Relaxed structures from a DFT study of TiF3 adsorbed on Si-terminated C54-TiSi2(111) precovered with 8.8 Si per nm²

They can include metastable forms and reference structures, such as a clean host or a free molecule. Learned potentials proposed many of the starting structures, and made any amorphous part.

A slab (F3Si60Ti25), relaxed in rev-vdW-DF2 with the first 30 atoms held:
88
Lattice="11.8869 0 0 -3.2621 11.4608 0 0 0 25" pbc="T T F"
Si 0.07 2.651 6
Si 6.014 2.651 6
Si 2.945 6.471 6
Si 8.889 6.471 6
Si -0.123 10.292 6
Si 5.82 10.292 6
Si 3.042 1.896 6.934
Si 8.986 1.896 6.934
Si -0.026 5.716 6.934
Si 5.917 5.716 6.934
Si 2.849 9.536 6.934
Si 8.792 9.536 6.934
Ti 5.072 0.384 7.256
Ti 11.016 0.384 7.256
Ti 2.004 4.204 7.256
Ti 7.947 4.204 7.256
Ti -1.065 8.024 7.256
Ti 4.879 8.024 7.256
Ti -0.968 3.448 8.19
Ti 4.975 3.448 8.19
Ti 1.907 7.269 8.19
Ti 7.85 7.269 8.19
Ti -1.162 11.089 8.19
Ti 4.782 11.089 8.19
Si 1.062 1.936 8.512
Si 7.005 1.936 8.512
Si 3.937 5.757 8.512
Si 9.88 5.757 8.512
Si 0.868 9.577 8.512
Si 6.812 9.577 8.512
Si 4.015 1.187 9.428
Si 9.958 1.184 9.428
Si 0.946 5.002 9.427
Si 6.892 5.005 9.426
Si -2.123 8.824 9.432
Si 3.823 8.825 9.427
Si 2.913 3.443 9.703
Si 8.858 3.441 9.699
Si -0.154 7.262 9.706
Si 5.788 7.264 9.7
Si 2.721 11.078 9.699
Si 8.658 11.086 9.693
Si -0.039 2.657 10.681
Si 5.906 2.658 10.677
Si 2.835 6.471 10.685
Si 8.78 6.47 10.681
Si -0.223 10.296 10.698
Si 5.707 10.293 10.681
Ti 2.028 1.161 11.003
Ti 7.967 1.158 10.991
Ti -1.043 4.984 10.993
Ti 4.899 4.981 10.987
Ti 1.83 8.791 10.988
Ti 7.77 8.791 11.001
Ti 4.946 0.398 11.922
Ti 10.87 0.392 11.93
Ti 1.863 4.203 11.935
Ti 7.806 4.198 11.923
Ti -1.204 8.025 11.944
Ti 4.737 8.024 11.937
Si -2.243 10.383 12.122
Si 9.869 2.749 12.173
Si 3.931 2.754 12.172
Si 0.862 6.561 12.18
Si 6.804 6.551 12.166
Si 3.728 10.382 12.186
Si 0.94 1.895 13.193
Si 6.903 1.896 13.193
Si 3.833 5.695 13.2
Si 9.767 5.705 13.206
Si 0.917 9.621 13.23
Si 6.687 9.564 13.167
Si 8.582 8.037 13.547
Si 8.812 0.429 13.585
Si 2.902 0.487 13.565
Si -0.203 4.245 13.57
Si 5.749 4.242 13.561
Si 2.682 8.03 13.572
Si -1.252 9.622 14.197
Si 10.737 1.967 14.349
Si 7.668 5.752 14.344
Si 4.818 1.979 14.353
Si 1.743 5.773 14.36
Si 4.613 9.606 14.359
F 7.743 10.392 16.226
Ti 9.197 9.375 16.293
F 9.002 7.701 16.834
F -1.559 10.15 17.413

A slab (F3Si60Ti25), relaxed in rev-vdW-DF2 with the first 30 atoms held:
88
Lattice="11.8869 0 0 -3.2621 11.4608 0 0 0 25" pbc="T T F"
Si 0.07 2.651 6
Si 6.014 2.651 6
Si 2.945 6.471 6
Si 8.889 6.471 6
Si -0.123 10.292 6
Si 5.82 10.292 6
Si 3.042 1.896 6.934
Si 8.986 1.896 6.934
Si -0.026 5.716 6.934
Si 5.917 5.716 6.934
Si 2.849 9.536 6.934
Si 8.792 9.536 6.934
Ti 5.072 0.384 7.256
Ti 11.016 0.384 7.256
Ti 2.004 4.204 7.256
Ti 7.947 4.204 7.256
Ti -1.065 8.024 7.256
Ti 4.879 8.024 7.256
Ti -0.968 3.448 8.19
Ti 4.975 3.448 8.19
Ti 1.907 7.269 8.19
Ti 7.85 7.269 8.19
Ti -1.162 11.089 8.19
Ti 4.782 11.089 8.19
Si 1.062 1.936 8.512
Si 7.005 1.936 8.512
Si 3.937 5.757 8.512
Si 9.88 5.757 8.512
Si 0.868 9.577 8.512
Si 6.812 9.577 8.512
Si 4.014 1.184 9.432
Si 9.96 1.185 9.427
Si 0.946 5.004 9.428
Si 6.89 5.007 9.428
Si -2.12 8.825 9.426
Si 3.821 8.823 9.427
Si 2.908 3.445 9.693
Si 8.858 3.438 9.699
Si -0.154 7.262 9.699
Si 5.788 7.263 9.703
Si 2.721 11.082 9.706
Si 8.663 11.084 9.7
Si -0.043 2.653 10.681
Si 5.914 2.656 10.698
Si 2.836 6.478 10.681
Si 8.781 6.478 10.677
Si -0.232 10.29 10.681
Si 5.71 10.291 10.685
Ti 2.02 1.151 11.001
Ti 7.967 1.151 10.988
Ti -1.044 4.978 10.991
Ti 4.903 4.981 11.003
Ti 1.832 8.804 10.993
Ti 7.774 8.802 10.987
Ti 4.933 0.384 11.944
Ti 10.874 0.383 11.937
Ti 1.858 4.212 11.93
Ti 7.821 4.218 11.922
Ti -1.206 8.019 11.923
Ti 4.738 8.023 11.935
Si 3.894 2.743 12.122
Si 9.865 2.741 12.186
Si 0.857 6.569 12.173
Si 6.806 6.574 12.172
Si -2.208 10.371 12.165
Si 3.736 10.381 12.18
Si 0.936 1.924 13.166
Si 7.054 1.981 13.23
Si 3.815 5.715 13.193
Si 9.778 5.717 13.193
Si 0.755 9.525 13.206
Si 6.708 9.515 13.2
Si 2.832 0.397 13.547
Si 8.819 0.389 13.572
Si -0.2 4.25 13.586
Si 5.777 4.308 13.565
Si 2.672 8.065 13.57
Si 8.625 8.063 13.561
Si 4.885 1.98 14.197
Si 1.725 5.788 14.349
Si -1.343 9.573 14.343
Si 10.749 1.965 14.359
Si 7.693 5.8 14.353
Si 4.618 9.593 14.36
F 1.995 2.77 16.218
Ti 3.441 1.741 16.29
F 3.23 0.07 16.833
F 4.575 2.507 17.413

A slab (F3Si60Ti25), relaxed in rev-vdW-DF2 with the first 30 atoms held:
88
Lattice="11.8869 0 0 -3.2621 11.4608 0 0 0 25" pbc="T T F"
Si 0.07 2.651 6
Si 6.014 2.651 6
Si 2.945 6.471 6
Si 8.889 6.471 6
Si -0.123 10.292 6
Si 5.82 10.292 6
Si 3.042 1.896 6.934
Si 8.986 1.896 6.934
Si -0.026 5.716 6.934
Si 5.917 5.716 6.934
Si 2.849 9.536 6.934
Si 8.792 9.536 6.934
Ti 5.072 0.384 7.256
Ti 11.016 0.384 7.256
Ti 2.004 4.204 7.256
Ti 7.947 4.204 7.256
Ti -1.065 8.024 7.256
Ti 4.879 8.024 7.256
Ti -0.968 3.448 8.19
Ti 4.975 3.448 8.19
Ti 1.907 7.269 8.19
Ti 7.85 7.269 8.19
Ti -1.162 11.089 8.19
Ti 4.782 11.089 8.19
Si 1.062 1.936 8.512
Si 7.005 1.936 8.512
Si 3.937 5.757 8.512
Si 9.88 5.757 8.512
Si 0.868 9.577 8.512
Si 6.812 9.577 8.512
Si 4.014 1.185 9.425
Si 9.958 1.184 9.426
Si 0.949 5.005 9.427
Si 6.89 5.004 9.428
Si -2.126 8.825 9.433
Si 3.821 8.825 9.428
Si 2.913 3.443 9.701
Si 8.859 3.441 9.696
Si -0.155 7.263 9.706
Si 5.787 7.266 9.704
Si 2.72 11.082 9.699
Si 8.658 11.085 9.698
Si -0.036 2.657 10.681
Si 5.901 2.655 10.675
Si 2.836 6.474 10.688
Si 8.78 6.466 10.68
Si -0.229 10.295 10.688
Si 5.708 10.297 10.675
Ti 2.027 1.162 10.998
Ti 7.966 1.161 10.986
Ti -1.04 4.979 10.987
Ti 4.899 4.98 10.994
Ti 1.83 8.795 10.992
Ti 7.771 8.792 11.017
Ti 4.935 0.389 11.925
Ti 10.875 0.391 11.937
Ti 1.865 4.202 11.933
Ti 7.806 4.193 11.918
Ti -1.201 8.025 11.937
Ti 4.74 8.025 11.945
Si -2.22 10.386 12.145
Si 3.927 2.747 12.167
Si 9.871 2.748 12.167
Si 6.811 6.545 12.181
Si 0.86 6.561 12.181
Si 3.729 10.386 12.173
Si 0.949 1.893 13.195
Si 6.89 1.897 13.185
Si 3.83 5.694 13.208
Si 9.777 5.692 13.199
Si 0.842 9.571 13.224
Si 6.669 9.594 13.151
Si 8.581 8.009 13.52
Si 8.803 0.445 13.584
Si 2.886 0.454 13.572
Si -0.195 4.241 13.571
Si 5.749 4.236 13.566
Si 2.676 8.043 13.577
Si 4.804 1.965 14.342
Si 10.74 1.964 14.34
Si -1.297 9.642 14.261
Si 7.686 5.707 14.356
Si 1.736 5.776 14.361
Si 4.597 9.626 14.351
Ti 8.572 9.034 16.023
F 6.956 8.331 16.335
F 8.374 10.763 16.38
F -2.196 8.165 17.079

A slab (F3Si60Ti25), relaxed in rev-vdW-DF2 with the first 30 atoms held:
88
Lattice="11.8869 0 0 -3.2621 11.4608 0 0 0 25" pbc="T T F"
Si 0.07 2.651 6
Si 6.014 2.651 6
Si 2.945 6.471 6
Si 8.889 6.471 6
Si -0.123 10.292 6
Si 5.82 10.292 6
Si 3.042 1.896 6.934
Si 8.986 1.896 6.934
Si -0.026 5.716 6.934
Si 5.917 5.716 6.934
Si 2.849 9.536 6.934
Si 8.792 9.536 6.934
Ti 5.072 0.384 7.256
Ti 11.016 0.384 7.256
Ti 2.004 4.204 7.256
Ti 7.947 4.204 7.256
Ti -1.065 8.024 7.256
Ti 4.879 8.024 7.256
Ti -0.968 3.448 8.19
Ti 4.975 3.448 8.19
Ti 1.907 7.269 8.19
Ti 7.85 7.269 8.19
Ti -1.162 11.089 8.19
Ti 4.782 11.089 8.19
Si 1.062 1.936 8.512
Si 7.005 1.936 8.512
Si 3.937 5.757 8.512
Si 9.88 5.757 8.512
Si 0.868 9.577 8.512
Si 6.812 9.577 8.512
Si 4.013 1.187 9.434
Si 9.96 1.185 9.425
Si 0.947 5.003 9.426
Si 6.89 5.005 9.425
Si -2.121 8.822 9.429
Si 3.82 8.825 9.428
Si 2.915 3.445 9.708
Si 8.856 3.444 9.697
Si -0.152 7.264 9.703
Si 5.786 7.265 9.7
Si 2.723 11.081 9.704
Si 8.663 11.085 9.701
Si -0.039 2.658 10.673
Si 5.908 2.659 10.676
Si 2.835 6.477 10.685
Si 8.778 6.472 10.676
Si -0.235 10.294 10.682
Si 5.709 10.292 10.685
Ti 2.031 1.163 11.031
Ti 7.97 1.159 10.987
Ti -1.043 4.982 10.988
Ti 4.899 4.986 10.989
Ti 1.826 8.799 10.993
Ti 7.771 8.795 10.992
Ti 4.946 0.394 11.927
Ti 10.862 0.38 11.934
Ti 1.867 4.207 11.943
Ti 7.809 4.207 11.923
Ti -1.211 8.021 11.94
Ti 4.738 8.028 11.934
Si 9.866 2.745 12.162
Si 3.948 2.763 12.188
Si 0.859 6.566 12.174
Si 6.796 6.556 12.163
Si -2.225 10.38 12.16
Si 3.731 10.383 12.182
Si 0.875 1.924 13.137
Si 6.92 1.907 13.191
Si 3.838 5.718 13.206
Si 9.768 5.706 13.188
Si 6.711 9.536 13.208
Si 0.805 9.578 13.208
Si 2.89 0.454 13.53
Si 8.802 0.418 13.57
Si 5.745 4.248 13.568
Si -0.202 4.259 13.586
Si 8.588 8.028 13.557
Si 2.671 8.065 13.569
Si 1.738 5.785 14.348
Si 7.681 5.772 14.338
Si -1.338 9.504 14.289
Si 4.848 1.986 14.363
Si 10.7 1.992 14.356
Si 4.612 9.603 14.357
Ti 1.851 0.197 16.002
F 1.867 1.972 16.257
F -3.065 11.164 16.431
F -0.173 10.994 17.067

A slab (F3Si60Ti25), relaxed in rev-vdW-DF2 with the first 30 atoms held:
88
Lattice="11.8869 0 0 -3.2621 11.4608 0 0 0 25" pbc="T T F"
Si 0.07 2.651 6
Si 6.014 2.651 6
Si 2.945 6.471 6
Si 8.889 6.471 6
Si -0.123 10.292 6
Si 5.82 10.292 6
Si 3.042 1.896 6.934
Si 8.986 1.896 6.934
Si -0.026 5.716 6.934
Si 5.917 5.716 6.934
Si 2.849 9.536 6.934
Si 8.792 9.536 6.934
Ti 5.072 0.384 7.256
Ti 11.016 0.384 7.256
Ti 2.004 4.204 7.256
Ti 7.947 4.204 7.256
Ti -1.065 8.024 7.256
Ti 4.879 8.024 7.256
Ti -0.968 3.448 8.19
Ti 4.975 3.448 8.19
Ti 1.907 7.269 8.19
Ti 7.85 7.269 8.19
Ti -1.162 11.089 8.19
Ti 4.782 11.089 8.19
Si 1.062 1.936 8.512
Si 7.005 1.936 8.512
Si 3.937 5.757 8.512
Si 9.88 5.757 8.512
Si 0.868 9.577 8.512
Si 6.812 9.577 8.512
Si 4.014 1.184 9.426
Si 9.957 1.185 9.425
Si 0.947 5.004 9.428
Si 6.893 5.005 9.426
Si -2.122 8.826 9.428
Si 3.817 8.825 9.433
Si 2.915 3.441 9.695
Si 8.856 3.444 9.701
Si -0.156 7.266 9.705
Si 5.788 7.263 9.706
Si 2.715 11.085 9.698
Si 8.663 11.082 9.699
Si -0.042 2.655 10.675
Si 5.907 2.657 10.681
Si 2.836 6.466 10.679
Si 8.78 6.474 10.687
Si -0.235 10.297 10.674
Si 5.715 10.295 10.687
Ti 2.023 1.161 10.986
Ti 7.971 1.162 10.998
Ti -1.044 4.98 10.994
Ti 4.903 4.979 10.987
Ti 1.827 8.792 11.018
Ti 7.773 8.795 10.992
Ti 4.932 0.391 11.937
Ti 10.878 0.388 11.925
Ti 1.862 4.193 11.918
Ti 7.808 4.203 11.934
Ti -1.204 8.025 11.945
Ti 4.742 8.024 11.938
Si 3.724 10.386 12.145
Si 3.927 2.748 12.166
Si 9.87 2.747 12.167
Si 0.867 6.545 12.182
Si 6.804 6.561 12.181
Si -2.214 10.386 12.172
Si 0.946 1.897 13.184
Si 6.893 1.894 13.195
Si 3.833 5.693 13.199
Si 9.773 5.695 13.208
Si 0.725 9.595 13.152
Si 6.786 9.571 13.223
Si 2.636 8.009 13.52
Si 2.86 0.446 13.583
Si 8.828 0.453 13.572
Si -0.195 4.235 13.567
Si 5.747 4.241 13.571
Si 8.619 8.043 13.578
Si 4.797 1.965 14.34
Si 10.747 1.964 14.34
Si -1.35 9.626 14.349
Si 4.647 9.642 14.261
Si 1.743 5.707 14.355
Si 7.68 5.777 14.36
Ti 2.625 9.039 16.02
F 1.014 8.325 16.335
F 2.419 10.769 16.367
F 3.748 8.183 17.083
